Relaxed structures from a DFT study of these cases:
- diethyl disulfide adsorbed on bare TiN(100)
- the reaction Et2S2 → C2H5S* + C2H5S* (Et2S2 = diethyl disulfide) on bare TiN(100)

They can include metastable forms and reference structures, such as a clean host or a free molecule. Learned potentials proposed many of the starting structures, and made any amorphous part.

A slab (C4H10N52S2Ti52), relaxed in r2SCAN+rVV10 with the first 52 atoms held:
120
Lattice="10.77 0 0 0 10.77 0 0 0 27.5" pbc="T T F"
N 0 0 6
Ti 2.071 0.414 6
N 4.142 0.828 6
Ti 6.214 1.243 6
N 8.285 1.657 6
Ti 10.356 2.071 6
N 1.657 2.485 6
Ti 3.728 2.9 6
N 5.799 3.314 6
Ti 7.87 3.728 6
N 9.942 4.142 6
Ti 1.243 4.557 6
N 3.314 4.971 6
Ti 5.385 5.385 6
N 7.456 5.799 6
Ti 9.527 6.214 6
N 0.828 6.628 6
Ti 2.9 7.042 6
N 4.971 7.456 6
Ti 7.042 7.87 6
N 9.113 8.285 6
Ti 0.414 8.699 6
N 2.485 9.113 6
Ti 4.557 9.527 6
N 6.628 9.942 6
Ti 8.699 10.356 6
Ti 0 0 8.112
N 2.071 0.414 8.112
Ti 4.142 0.828 8.112
N 6.214 1.243 8.112
Ti 8.285 1.657 8.112
N 10.356 2.071 8.112
Ti 1.657 2.485 8.112
N 3.728 2.9 8.112
Ti 5.799 3.314 8.112
N 7.87 3.728 8.112
Ti 9.942 4.142 8.112
N 1.243 4.557 8.112
Ti 3.314 4.971 8.112
N 5.385 5.385 8.112
Ti 7.456 5.799 8.112
N 9.527 6.214 8.112
Ti 0.828 6.628 8.112
N 2.9 7.042 8.112
Ti 4.971 7.456 8.112
N 7.042 7.87 8.112
Ti 9.113 8.285 8.112
N 0.414 8.699 8.112
Ti 2.485 9.113 8.112
N 4.557 9.527 8.112
Ti 6.628 9.942 8.112
N 8.699 10.356 8.112
Ti 2.069 0.403 10.226
N 4.143 0.826 10.243
Ti 6.215 1.241 10.234
N 8.285 1.658 10.24
Ti 10.355 2.071 10.235
N 1.657 2.484 10.24
Ti 3.727 2.902 10.234
N 5.798 3.317 10.243
Ti 7.872 3.74 10.227
N 9.94 4.146 10.24
Ti 1.235 4.573 10.219
Ti 5.377 5.388 10.235
N 7.461 5.803 10.246
Ti 9.552 6.232 10.239
Ti 2.869 7.038 10.223
N 4.971 7.456 10.245
Ti 7.074 7.875 10.224
Ti 0.389 8.68 10.24
N 2.481 9.109 10.246
Ti 4.565 9.525 10.233
Ti 8.707 10.339 10.22
N 0.002 10.766 10.24
N 3.31 4.972 10.252
N 0.827 6.628 10.264
N 9.115 8.285 10.264
N 6.632 9.94 10.251
Ti 4.15 0.822 12.24
Ti 8.277 1.672 12.23
Ti 1.664 2.471 12.229
Ti 5.791 3.321 12.241
Ti 7.456 5.801 12.242
Ti 4.972 7.456 12.236
Ti 2.487 9.111 12.241
Ti 10.758 0.009 12.254
Ti 9.954 4.133 12.255
N 1.238 4.521 12.293
Ti 3.292 4.978 12.271
N 2.919 7.055 12.319
N 7.024 7.859 12.323
Ti 6.646 9.936 12.267
N 8.702 10.39 12.297
N 2.077 0.411 12.382
N 6.217 1.245 12.394
N 10.356 2.071 12.386
N 3.724 2.897 12.394
N 7.864 3.731 12.383
N 5.382 5.389 12.389
N 9.532 6.207 12.359
Ti 0.829 6.63 12.446
N 0.41 8.704 12.361
N 4.56 9.524 12.389
Ti 9.113 8.282 12.453
H 0.32 10.285 14.443
H 9.629 4.653 14.455
S 1.487 6.429 14.791
S 8.499 8.457 14.805
H 0.318 3.687 14.898
H 9.628 0.44 14.954
C 10.333 4.388 15.259
C 10.405 10.512 15.274
C 0.182 5.659 15.819
C 9.826 9.214 15.812
H 10.632 8.487 15.932
H 0.253 0.239 16.027
H 9.729 3.879 16.016
H 10.164 6.394 15.989
H 0.656 5.443 16.778
H 9.381 9.391 16.794

A slab (C4H10N52S2Ti52), relaxed in r2SCAN+rVV10 with the first 52 atoms held:
120
Lattice="10.77 0 0 0 10.77 0 0 0 27.5" pbc="T T F"
N 0 0 6
Ti 2.071 0.414 6
N 4.142 0.828 6
Ti 6.214 1.243 6
N 8.285 1.657 6
Ti 10.356 2.071 6
N 1.657 2.485 6
Ti 3.728 2.9 6
N 5.799 3.314 6
Ti 7.87 3.728 6
N 9.942 4.142 6
Ti 1.243 4.557 6
N 3.314 4.971 6
Ti 5.385 5.385 6
N 7.456 5.799 6
Ti 9.527 6.214 6
N 0.828 6.628 6
Ti 2.9 7.042 6
N 4.971 7.456 6
Ti 7.042 7.87 6
N 9.113 8.285 6
Ti 0.414 8.699 6
N 2.485 9.113 6
Ti 4.557 9.527 6
N 6.628 9.942 6
Ti 8.699 10.356 6
Ti 0 0 8.112
N 2.071 0.414 8.112
Ti 4.142 0.828 8.112
N 6.214 1.243 8.112
Ti 8.285 1.657 8.112
N 10.356 2.071 8.112
Ti 1.657 2.485 8.112
N 3.728 2.9 8.112
Ti 5.799 3.314 8.112
N 7.87 3.728 8.112
Ti 9.942 4.142 8.112
N 1.243 4.557 8.112
Ti 3.314 4.971 8.112
N 5.385 5.385 8.112
Ti 7.456 5.799 8.112
N 9.527 6.214 8.112
Ti 0.828 6.628 8.112
N 2.9 7.042 8.112
Ti 4.971 7.456 8.112
N 7.042 7.87 8.112
Ti 9.113 8.285 8.112
N 0.414 8.699 8.112
Ti 2.485 9.113 8.112
N 4.557 9.527 8.112
Ti 6.628 9.942 8.112
N 8.699 10.356 8.112
N 0 0.005 10.245
Ti 2.07 0.45 10.223
N 4.141 0.829 10.247
Ti 6.206 1.238 10.227
N 8.287 1.656 10.244
Ti 10.381 2.078 10.227
Ti 3.707 2.916 10.24
N 5.797 3.309 10.243
Ti 7.872 3.723 10.234
N 9.946 4.145 10.24
Ti 1.262 4.534 10.231
Ti 5.373 5.384 10.216
N 7.457 5.798 10.237
Ti 9.533 6.216 10.219
N 0.831 6.626 10.242
Ti 2.909 7.022 10.212
Ti 7.028 7.868 10.241
N 9.11 8.286 10.241
Ti 0.414 8.709 10.229
N 2.485 9.118 10.243
Ti 4.558 9.51 10.24
N 6.624 9.937 10.248
Ti 8.695 10.357 10.237
N 1.658 2.49 10.265
N 3.315 4.97 10.267
N 4.968 7.449 10.271
Ti 0.007 0.009 12.249
Ti 4.142 0.829 12.24
Ti 8.276 1.652 12.239
Ti 9.942 4.143 12.239
Ti 7.472 5.803 12.227
Ti 0.82 6.639 12.231
Ti 9.114 8.289 12.239
Ti 2.484 9.119 12.232
Ti 6.616 9.925 12.25
N 2.08 0.404 12.341
N 10.339 2.074 12.328
Ti 5.807 3.322 12.251
N 5.434 5.358 12.263
N 2.86 7.076 12.261
N 6.213 1.235 12.388
N 3.739 2.905 12.367
N 7.879 3.726 12.386
N 1.24 4.572 12.356
Ti 3.308 4.987 12.392
N 9.53 6.217 12.384
Ti 4.951 7.407 12.352
N 7.041 7.859 12.405
N 0.412 8.706 12.388
N 4.548 9.522 12.395
N 8.696 10.357 12.394
Ti 1.663 2.49 12.478
H 4.987 3.312 14.605
H 10.664 4.088 14.59
S 3.76 6.135 14.601
H 6.39 4.439 14.7
H 9.4 1.867 14.865
S 1.569 2.363 14.889
C 5.554 3.998 15.251
C 0.115 3.352 15.38
C 9.668 2.505 15.712
C 4.619 5.059 15.811
H 8.807 3.133 15.963
H 5.976 3.393 16.058
H 0.405 3.951 16.247
H 3.824 4.57 16.377
H 5.161 5.716 16.493
H 9.879 1.849 16.557

A slab (C4H10N52S2Ti52), relaxed in r2SCAN+rVV10 with the first 52 atoms held:
120
Lattice="10.77 0 0 0 10.77 0 0 0 27.5" pbc="T T F"
N 0 0 6
Ti 2.071 0.414 6
N 4.142 0.828 6
Ti 6.214 1.243 6
N 8.285 1.657 6
Ti 10.356 2.071 6
N 1.657 2.485 6
Ti 3.728 2.9 6
N 5.799 3.314 6
Ti 7.87 3.728 6
N 9.942 4.142 6
Ti 1.243 4.557 6
N 3.314 4.971 6
Ti 5.385 5.385 6
N 7.456 5.799 6
Ti 9.527 6.214 6
N 0.828 6.628 6
Ti 2.9 7.042 6
N 4.971 7.456 6
Ti 7.042 7.87 6
N 9.113 8.285 6
Ti 0.414 8.699 6
N 2.485 9.113 6
Ti 4.557 9.527 6
N 6.628 9.942 6
Ti 8.699 10.356 6
Ti 0 0 8.112
N 2.071 0.414 8.112
Ti 4.142 0.828 8.112
N 6.214 1.243 8.112
Ti 8.285 1.657 8.112
N 10.356 2.071 8.112
Ti 1.657 2.485 8.112
N 3.728 2.9 8.112
Ti 5.799 3.314 8.112
N 7.87 3.728 8.112
Ti 9.942 4.142 8.112
N 1.243 4.557 8.112
Ti 3.314 4.971 8.112
N 5.385 5.385 8.112
Ti 7.456 5.799 8.112
N 9.527 6.214 8.112
Ti 0.828 6.628 8.112
N 2.9 7.042 8.112
Ti 4.971 7.456 8.112
N 7.042 7.87 8.112
Ti 9.113 8.285 8.112
N 0.414 8.699 8.112
Ti 2.485 9.113 8.112
N 4.557 9.527 8.112
Ti 6.628 9.942 8.112
N 8.699 10.356 8.112
Ti 2.036 0.412 10.226
N 4.137 0.827 10.244
Ti 6.233 1.252 10.212
Ti 10.339 2.051 10.237
N 1.656 2.484 10.247
Ti 3.745 2.9 10.239
Ti 7.871 3.718 10.215
N 9.945 4.14 10.242
Ti 1.248 4.548 10.226
N 3.318 4.967 10.247
Ti 5.388 5.372 10.24
N 7.458 5.801 10.238
Ti 9.531 6.217 10.233
N 0.829 6.63 10.243
Ti 2.899 7.039 10.235
N 4.97 7.454 10.241
Ti 7.041 7.877 10.221
N 9.111 8.29 10.244
Ti 0.407 8.723 10.226
N 2.48 9.114 10.246
Ti 4.546 9.528 10.229
N 6.63 9.944 10.242
Ti 8.723 10.374 10.232
N 10.766 0.002 10.263
N 8.284 1.659 10.264
N 5.806 3.311 10.269
Ti 4.136 0.828 12.233
Ti 1.655 2.486 12.24
Ti 9.932 4.15 12.249
Ti 3.331 4.958 12.248
Ti 7.452 5.816 12.228
Ti 0.835 6.615 12.235
Ti 4.966 7.459 12.239
Ti 9.117 8.285 12.248
Ti 6.619 9.936 12.232
N 6.181 1.207 12.264
Ti 5.846 3.294 12.342
N 7.894 3.776 12.266
N 0.412 8.677 12.326
Ti 2.474 9.119 12.251
N 2.079 0.421 12.352
Ti 8.269 1.655 12.391
N 10.348 2.085 12.358
N 3.733 2.891 12.395
N 1.251 4.555 12.388
N 5.395 5.385 12.404
N 9.531 6.22 12.387
N 2.899 7.039 12.392
N 7.039 7.874 12.386
N 4.55 9.525 12.388
N 8.685 10.357 12.353
Ti 10.763 0.011 12.472
S 7.161 2.066 14.618
H 9.98 3.32 14.611
H 8.818 4.692 14.717
H 9.746 8.514 14.658
S 0.121 10.623 14.874
H 8.615 9.858 14.982
C 9.286 3.868 15.263
C 9.576 9.422 15.269
C 8.252 2.906 15.827
H 9.885 4.305 16.067
H 8.765 2.108 16.368
H 7.601 3.425 16.534
C 9.574 9.033 16.737
H 8.787 8.301 16.938
H 10.533 8.605 17.031
H 9.391 9.91 17.36

A slab (C4H10N52S2Ti52), relaxed in r2SCAN+rVV10 with the first 52 atoms held:
120
Lattice="10.77 0 0 0 10.77 0 0 0 27.5" pbc="T T F"
N 0 0 6
Ti 2.071 0.414 6
N 4.142 0.828 6
Ti 6.214 1.243 6
N 8.285 1.657 6
Ti 10.356 2.071 6
N 1.657 2.485 6
Ti 3.728 2.9 6
N 5.799 3.314 6
Ti 7.87 3.728 6
N 9.942 4.142 6
Ti 1.243 4.557 6
N 3.314 4.971 6
Ti 5.385 5.385 6
N 7.456 5.799 6
Ti 9.527 6.214 6
N 0.828 6.628 6
Ti 2.9 7.042 6
N 4.971 7.456 6
Ti 7.042 7.87 6
N 9.113 8.285 6
Ti 0.414 8.699 6
N 2.485 9.113 6
Ti 4.557 9.527 6
N 6.628 9.942 6
Ti 8.699 10.356 6
Ti 0 0 8.112
N 2.071 0.414 8.112
Ti 4.142 0.828 8.112
N 6.214 1.243 8.112
Ti 8.285 1.657 8.112
N 10.356 2.071 8.112
Ti 1.657 2.485 8.112
N 3.728 2.9 8.112
Ti 5.799 3.314 8.112
N 7.87 3.728 8.112
Ti 9.942 4.142 8.112
N 1.243 4.557 8.112
Ti 3.314 4.971 8.112
N 5.385 5.385 8.112
Ti 7.456 5.799 8.112
N 9.527 6.214 8.112
Ti 0.828 6.628 8.112
N 2.9 7.042 8.112
Ti 4.971 7.456 8.112
N 7.042 7.87 8.112
Ti 9.113 8.285 8.112
N 0.414 8.699 8.112
Ti 2.485 9.113 8.112
N 4.557 9.527 8.112
Ti 6.628 9.942 8.112
N 8.699 10.356 8.112
Ti 2.055 0.406 10.219
N 4.144 0.828 10.24
Ti 6.225 1.241 10.227
N 8.289 1.652 10.246
Ti 10.36 2.04 10.223
Ti 3.726 2.898 10.234
N 5.802 3.315 10.242
Ti 7.873 3.736 10.234
N 9.942 4.142 10.245
Ti 1.24 4.548 10.234
N 3.311 4.97 10.242
Ti 5.387 5.386 10.234
Ti 9.523 6.245 10.223
N 0.824 6.632 10.247
Ti 2.888 7.044 10.226
N 4.97 7.456 10.24
Ti 7.059 7.879 10.22
Ti 0.396 8.724 10.239
N 2.482 9.111 10.241
Ti 4.557 9.527 10.236
N 6.631 9.943 10.241
Ti 8.717 10.331 10.24
N 1.656 2.481 10.252
N 7.457 5.804 10.252
N 9.113 8.286 10.264
N 0 10.769 10.264
Ti 4.157 0.836 12.229
Ti 8.286 1.658 12.241
Ti 5.806 3.322 12.24
Ti 9.942 4.143 12.236
Ti 3.307 4.962 12.24
Ti 0.827 6.627 12.242
Ti 4.956 7.448 12.23
N 2.106 0.41 12.294
N 10.343 2.09 12.318
Ti 1.65 2.465 12.27
Ti 7.463 5.819 12.269
N 9.54 6.195 12.32
N 7.007 7.874 12.296
Ti 2.495 9.125 12.255
Ti 6.619 9.93 12.255
Ti 10.768 0.001 12.448
N 6.216 1.249 12.383
N 3.731 2.896 12.394
N 7.874 3.731 12.389
N 1.239 4.553 12.389
N 5.382 5.388 12.394
N 2.897 7.036 12.383
N 0.42 8.704 12.36
N 4.557 9.527 12.387
N 8.693 10.351 12.361
Ti 9.115 8.284 12.451
H 1.976 8.808 14.456
H 7.123 10.256 14.454
S 0.188 0.655 14.795
S 8.933 7.647 14.799
H 6.186 8.786 14.917
H 2.935 10.266 14.913
C 2.234 9.507 15.267
C 6.878 9.554 15.267
C 8.165 8.96 15.817
C 0.958 10.12 15.821
H 2.74 8.9 16.023
H 0.224 9.328 15.986
H 8.894 9.76 15.964
H 6.367 10.156 16.024
H 7.969 8.499 16.787
H 1.167 10.591 16.783

A slab (C4H10N52S2Ti52), relaxed in r2SCAN+rVV10 with the first 52 atoms held:
120
Lattice="10.77 0 0 0 10.77 0 0 0 27.5" pbc="T T F"
N 0 0 6
Ti 2.071 0.414 6
N 4.142 0.828 6
Ti 6.214 1.243 6
N 8.285 1.657 6
Ti 10.356 2.071 6
N 1.657 2.485 6
Ti 3.728 2.9 6
N 5.799 3.314 6
Ti 7.87 3.728 6
N 9.942 4.142 6
Ti 1.243 4.557 6
N 3.314 4.971 6
Ti 5.385 5.385 6
N 7.456 5.799 6
Ti 9.527 6.214 6
N 0.828 6.628 6
Ti 2.9 7.042 6
N 4.971 7.456 6
Ti 7.042 7.87 6
N 9.113 8.285 6
Ti 0.414 8.699 6
N 2.485 9.113 6
Ti 4.557 9.527 6
N 6.628 9.942 6
Ti 8.699 10.356 6
Ti 0 0 8.112
N 2.071 0.414 8.112
Ti 4.142 0.828 8.112
N 6.214 1.243 8.112
Ti 8.285 1.657 8.112
N 10.356 2.071 8.112
Ti 1.657 2.485 8.112
N 3.728 2.9 8.112
Ti 5.799 3.314 8.112
N 7.87 3.728 8.112
Ti 9.942 4.142 8.112
N 1.243 4.557 8.112
Ti 3.314 4.971 8.112
N 5.385 5.385 8.112
Ti 7.456 5.799 8.112
N 9.527 6.214 8.112
Ti 0.828 6.628 8.112
N 2.9 7.042 8.112
Ti 4.971 7.456 8.112
N 7.042 7.87 8.112
Ti 9.113 8.285 8.112
N 0.414 8.699 8.112
Ti 2.485 9.113 8.112
N 4.557 9.527 8.112
Ti 6.628 9.942 8.112
N 8.699 10.356 8.112
Ti 2.074 0.407 10.226
N 4.144 0.828 10.243
Ti 6.216 1.242 10.235
N 8.287 1.655 10.243
Ti 10.356 2.071 10.228
N 1.655 2.488 10.243
Ti 3.726 2.901 10.235
N 5.797 3.315 10.243
Ti 7.868 3.735 10.225
N 9.938 4.148 10.246
Ti 1.236 4.58 10.226
Ti 5.377 5.384 10.236
N 7.458 5.801 10.245
Ti 9.54 6.242 10.235
Ti 2.872 7.04 10.212
N 4.971 7.456 10.241
Ti 7.07 7.872 10.212
Ti 0.401 8.67 10.234
N 2.483 9.111 10.245
Ti 4.564 9.529 10.236
Ti 8.706 10.332 10.226
N 0.003 10.764 10.247
N 3.309 4.972 10.25
N 0.827 6.627 10.26
N 9.115 8.285 10.26
N 6.632 9.94 10.25
Ti 0.004 0.004 12.239
Ti 4.146 0.824 12.243
Ti 8.283 1.662 12.236
Ti 1.658 2.48 12.236
Ti 5.795 3.318 12.243
Ti 9.938 4.138 12.239
Ti 7.448 5.803 12.245
Ti 4.971 7.456 12.225
Ti 2.494 9.109 12.246
N 1.234 4.532 12.333
Ti 3.302 4.983 12.264
N 2.925 7.06 12.296
N 7.017 7.853 12.297
Ti 6.639 9.93 12.263
N 8.707 10.38 12.334
N 2.073 0.413 12.389
N 6.217 1.244 12.391
N 10.356 2.071 12.387
N 3.725 2.899 12.391
N 7.868 3.73 12.389
N 5.379 5.389 12.395
N 9.52 6.21 12.354
Ti 0.825 6.612 12.449
Ti 9.116 8.3 12.45
N 0.421 8.703 12.353
N 4.562 9.523 12.394
H 7.348 6.575 14.707
H 2.606 8.331 14.699
S 1.244 6.352 14.81
S 8.701 8.56 14.812
H 9.064 6.205 15.048
H 0.892 8.708 15.049
C 8.233 6.866 15.303
C 1.722 8.043 15.299
C 7.901 6.768 16.781
C 2.063 8.14 16.776
H 7.609 5.747 17.04
H 7.085 7.44 17.048
H 2.878 7.464 17.038
H 2.36 9.16 17.033
H 8.772 7.036 17.379
H 1.194 7.875 17.379

A slab (C4H10N52S2Ti52), relaxed in r2SCAN+rVV10 with the first 52 atoms held:
120
Lattice="10.77 0 0 0 10.77 0 0 0 27.5" pbc="T T F"
N 0 0 6
Ti 2.071 0.414 6
N 4.142 0.828 6
Ti 6.214 1.243 6
N 8.285 1.657 6
Ti 10.356 2.071 6
N 1.657 2.485 6
Ti 3.728 2.9 6
N 5.799 3.314 6
Ti 7.87 3.728 6
N 9.942 4.142 6
Ti 1.243 4.557 6
N 3.314 4.971 6
Ti 5.385 5.385 6
N 7.456 5.799 6
Ti 9.527 6.214 6
N 0.828 6.628 6
Ti 2.9 7.042 6
N 4.971 7.456 6
Ti 7.042 7.87 6
N 9.113 8.285 6
Ti 0.414 8.699 6
N 2.485 9.113 6
Ti 4.557 9.527 6
N 6.628 9.942 6
Ti 8.699 10.356 6
Ti 0 0 8.112
N 2.071 0.414 8.112
Ti 4.142 0.828 8.112
N 6.214 1.243 8.112
Ti 8.285 1.657 8.112
N 10.356 2.071 8.112
Ti 1.657 2.485 8.112
N 3.728 2.9 8.112
Ti 5.799 3.314 8.112
N 7.87 3.728 8.112
Ti 9.942 4.142 8.112
N 1.243 4.557 8.112
Ti 3.314 4.971 8.112
N 5.385 5.385 8.112
Ti 7.456 5.799 8.112
N 9.527 6.214 8.112
Ti 0.828 6.628 8.112
N 2.9 7.042 8.112
Ti 4.971 7.456 8.112
N 7.042 7.87 8.112
Ti 9.113 8.285 8.112
N 0.414 8.699 8.112
Ti 2.485 9.113 8.112
N 4.557 9.527 8.112
Ti 6.628 9.942 8.112
N 8.699 10.356 8.112
Ti 2.06 0.411 10.24
N 4.141 0.829 10.241
Ti 6.214 1.253 10.23
N 8.284 1.662 10.244
Ti 10.357 2.055 10.239
N 1.653 2.481 10.246
Ti 3.725 2.9 10.235
N 5.8 3.319 10.246
Ti 7.868 3.763 10.225
N 9.94 4.144 10.246
Ti 1.234 4.553 10.227
N 3.315 4.97 10.243
Ti 5.408 5.392 10.225
Ti 9.507 6.231 10.237
N 0.826 6.624 10.243
Ti 2.903 7.039 10.234
N 4.976 7.458 10.244
Ti 7.06 7.846 10.232
Ti 0.404 8.697 10.216
N 2.487 9.111 10.238
Ti 4.563 9.528 10.221
N 6.63 9.939 10.242
Ti 8.707 10.336 10.213
N 7.457 5.803 10.262
N 9.115 8.285 10.265
N 10.768 10.764 10.267
Ti 4.145 0.832 12.239
Ti 8.284 1.663 12.234
Ti 1.645 2.469 12.248
Ti 9.943 4.143 12.24
Ti 3.302 4.964 12.234
Ti 4.971 7.453 12.248
Ti 2.501 9.117 12.228
Ti 6.622 9.951 12.233
Ti 5.804 3.326 12.251
N 7.878 3.72 12.35
N 5.362 5.387 12.326
Ti 0.836 6.638 12.251
N 0.461 8.677 12.269
N 8.665 10.387 12.268
Ti 10.752 10.726 12.331
N 2.071 0.404 12.403
N 6.212 1.248 12.387
N 10.348 2.066 12.395
N 3.725 2.901 12.392
N 1.241 4.549 12.387
N 9.54 6.221 12.358
N 2.905 7.039 12.388
N 7.043 7.882 12.351
Ti 9.11 8.3 12.396
N 4.561 9.53 12.387
Ti 7.467 5.804 12.471
H 0.009 6.551 14.58
S 9.492 9.362 14.637
H 5.202 6.82 14.656
H 1.353 7.741 14.74
S 7.308 5.671 14.873
H 6.544 7.946 14.993
C 6.107 6.984 15.271
C 0.532 7.24 15.259
C 10.307 8.236 15.832
H 0.968 6.627 16.053
H 9.502 7.693 16.331
H 0.027 8.869 16.575
C 5.711 6.974 16.737
H 4.982 7.762 16.944
H 5.275 6.014 17.019
H 6.586 7.144 17.367

A slab (C4H10N52S2Ti52), relaxed in r2SCAN+rVV10 with the first 52 atoms held:
120
Lattice="10.77 0 0 0 10.77 0 0 0 27.5" pbc="T T F"
N 0 0 6
Ti 2.071 0.414 6
N 4.142 0.828 6
Ti 6.214 1.243 6
N 8.285 1.657 6
Ti 10.356 2.071 6
N 1.657 2.485 6
Ti 3.728 2.9 6
N 5.799 3.314 6
Ti 7.87 3.728 6
N 9.942 4.142 6
Ti 1.243 4.557 6
N 3.314 4.971 6
Ti 5.385 5.385 6
N 7.456 5.799 6
Ti 9.527 6.214 6
N 0.828 6.628 6
Ti 2.9 7.042 6
N 4.971 7.456 6
Ti 7.042 7.87 6
N 9.113 8.285 6
Ti 0.414 8.699 6
N 2.485 9.113 6
Ti 4.557 9.527 6
N 6.628 9.942 6
Ti 8.699 10.356 6
Ti 0 0 8.112
N 2.071 0.414 8.112
Ti 4.142 0.828 8.112
N 6.214 1.243 8.112
Ti 8.285 1.657 8.112
N 10.356 2.071 8.112
Ti 1.657 2.485 8.112
N 3.728 2.9 8.112
Ti 5.799 3.314 8.112
N 7.87 3.728 8.112
Ti 9.942 4.142 8.112
N 1.243 4.557 8.112
Ti 3.314 4.971 8.112
N 5.385 5.385 8.112
Ti 7.456 5.799 8.112
N 9.527 6.214 8.112
Ti 0.828 6.628 8.112
N 2.9 7.042 8.112
Ti 4.971 7.456 8.112
N 7.042 7.87 8.112
Ti 9.113 8.285 8.112
N 0.414 8.699 8.112
Ti 2.485 9.113 8.112
N 4.557 9.527 8.112
Ti 6.628 9.942 8.112
N 8.699 10.356 8.112
N 0 0 10.241
Ti 2.072 0.416 10.227
N 4.143 0.83 10.244
Ti 6.21 1.261 10.245
N 8.283 1.657 10.239
Ti 10.351 2.071 10.224
N 1.659 2.486 10.242
Ti 3.744 2.904 10.233
N 5.799 3.314 10.235
Ti 7.854 3.724 10.239
N 9.939 4.142 10.242
Ti 1.246 4.557 10.224
N 3.315 4.971 10.245
Ti 5.387 5.37 10.242
N 7.456 5.797 10.239
Ti 9.528 6.212 10.225
N 0.83 6.627 10.241
Ti 2.903 7.043 10.23
N 4.971 7.453 10.237
Ti 7.039 7.865 10.225
N 9.112 8.284 10.242
Ti 0.416 8.699 10.225
N 2.487 9.114 10.24
Ti 4.557 9.529 10.227
N 6.627 9.944 10.242
Ti 8.698 10.355 10.227
Ti 0.003 -0.001 12.236
Ti 4.134 0.823 12.241
Ti 8.293 1.656 12.234
Ti 1.654 2.486 12.235
Ti 9.945 4.142 12.235
Ti 3.308 4.973 12.243
Ti 7.464 5.803 12.231
Ti 0.827 6.628 12.237
Ti 4.97 7.457 12.238
Ti 9.115 8.285 12.236
Ti 2.486 9.112 12.236
Ti 6.628 9.939 12.233
Ti 5.798 3.315 12.309
N 2.07 0.414 12.393
N 6.22 1.223 12.386
N 10.356 2.071 12.395
N 3.711 2.898 12.366
N 7.882 3.73 12.393
N 1.241 4.557 12.391
N 5.378 5.397 12.374
N 9.53 6.215 12.393
N 2.897 7.043 12.395
N 7.045 7.87 12.394
N 0.414 8.699 12.392
N 4.556 9.527 12.394
N 8.701 10.353 12.395
H 6.504 5.529 14.593
H 4.513 7.049 14.79
H 7.425 1.484 14.915
S 5.564 2.868 14.884
H 6.031 7.925 15.136
H 7.906 3.132 15.35
C 5.36 7.135 15.483
C 7.181 2.341 15.555
C 6.111 5.819 15.572
S 4.987 4.464 16.061
H 6.934 5.872 16.285
H 4.949 7.436 16.449
C 7.141 1.942 17.014
H 6.438 1.124 17.176
H 8.132 1.616 17.337
H 6.836 2.782 17.639

A slab (C4H10N52S2Ti52), relaxed in r2SCAN+rVV10 with the first 52 atoms held:
120
Lattice="10.77 0 0 0 10.77 0 0 0 27.5" pbc="T T F"
N 0 0 6
Ti 2.071 0.414 6
N 4.142 0.828 6
Ti 6.214 1.243 6
N 8.285 1.657 6
Ti 10.356 2.071 6
N 1.657 2.485 6
Ti 3.728 2.9 6
N 5.799 3.314 6
Ti 7.87 3.728 6
N 9.942 4.142 6
Ti 1.243 4.557 6
N 3.314 4.971 6
Ti 5.385 5.385 6
N 7.456 5.799 6
Ti 9.527 6.214 6
N 0.828 6.628 6
Ti 2.9 7.042 6
N 4.971 7.456 6
Ti 7.042 7.87 6
N 9.113 8.285 6
Ti 0.414 8.699 6
N 2.485 9.113 6
Ti 4.557 9.527 6
N 6.628 9.942 6
Ti 8.699 10.356 6
Ti 0 0 8.112
N 2.071 0.414 8.112
Ti 4.142 0.828 8.112
N 6.214 1.243 8.112
Ti 8.285 1.657 8.112
N 10.356 2.071 8.112
Ti 1.657 2.485 8.112
N 3.728 2.9 8.112
Ti 5.799 3.314 8.112
N 7.87 3.728 8.112
Ti 9.942 4.142 8.112
N 1.243 4.557 8.112
Ti 3.314 4.971 8.112
N 5.385 5.385 8.112
Ti 7.456 5.799 8.112
N 9.527 6.214 8.112
Ti 0.828 6.628 8.112
N 2.9 7.042 8.112
Ti 4.971 7.456 8.112
N 7.042 7.87 8.112
Ti 9.113 8.285 8.112
N 0.414 8.699 8.112
Ti 2.485 9.113 8.112
N 4.557 9.527 8.112
Ti 6.628 9.942 8.112
N 8.699 10.356 8.112
Ti 2.071 0.412 10.227
N 4.141 0.828 10.24
Ti 6.212 1.243 10.225
N 8.286 1.658 10.242
Ti 10.359 2.076 10.225
N 1.656 2.488 10.237
Ti 3.724 2.899 10.23
N 5.798 3.315 10.241
Ti 7.87 3.73 10.225
N 9.942 4.144 10.239
Ti 1.24 4.572 10.241
N 3.313 4.971 10.246
Ti 5.382 5.385 10.224
N 7.459 5.801 10.242
Ti 9.544 6.217 10.239
N 0.829 6.628 10.234
Ti 2.884 7.038 10.233
N 4.969 7.455 10.242
Ti 7.047 7.87 10.224
N 9.115 8.285 10.24
Ti 0.417 8.682 10.244
N 2.485 9.112 10.244
Ti 4.556 9.526 10.227
N 6.628 9.941 10.24
Ti 8.7 10.357 10.227
N 0.001 10.768 10.242
Ti 0 0.002 12.234
Ti 4.143 0.829 12.236
Ti 8.283 1.656 12.236
Ti 1.658 2.483 12.238
Ti 5.801 3.314 12.237
Ti 9.935 4.138 12.231
Ti 3.319 4.97 12.245
Ti 7.454 5.8 12.236
Ti 4.974 7.456 12.235
Ti 9.104 8.286 12.234
Ti 2.493 9.119 12.24
Ti 6.625 9.942 12.235
Ti 0.828 6.627 12.309
N 2.072 0.414 12.394
N 6.214 1.242 12.392
N 10.353 2.072 12.395
N 3.731 2.898 12.394
N 7.868 3.727 12.393
N 1.249 4.545 12.373
N 5.387 5.385 12.391
N 9.516 6.212 12.394
N 2.917 7.044 12.367
N 7.041 7.871 12.396
N 0.407 8.719 12.388
N 4.558 9.528 12.393
N 8.696 10.358 12.396
H 0.149 4.391 14.61
H 2.152 2.871 14.754
S 1.076 7.062 14.877
H 9.948 8.394 14.966
H 0.64 2.002 15.14
H 9.519 6.725 15.362
C 1.323 2.789 15.469
C 0.579 4.108 15.576
C 10.225 7.528 15.581
S 1.72 5.464 16.018
H 10.553 4.061 16.321
H 1.759 2.486 16.423
C 10.27 7.889 17.05
H 0.181 8.722 17.228
H 9.273 8.174 17.393
H 10.608 7.041 17.649
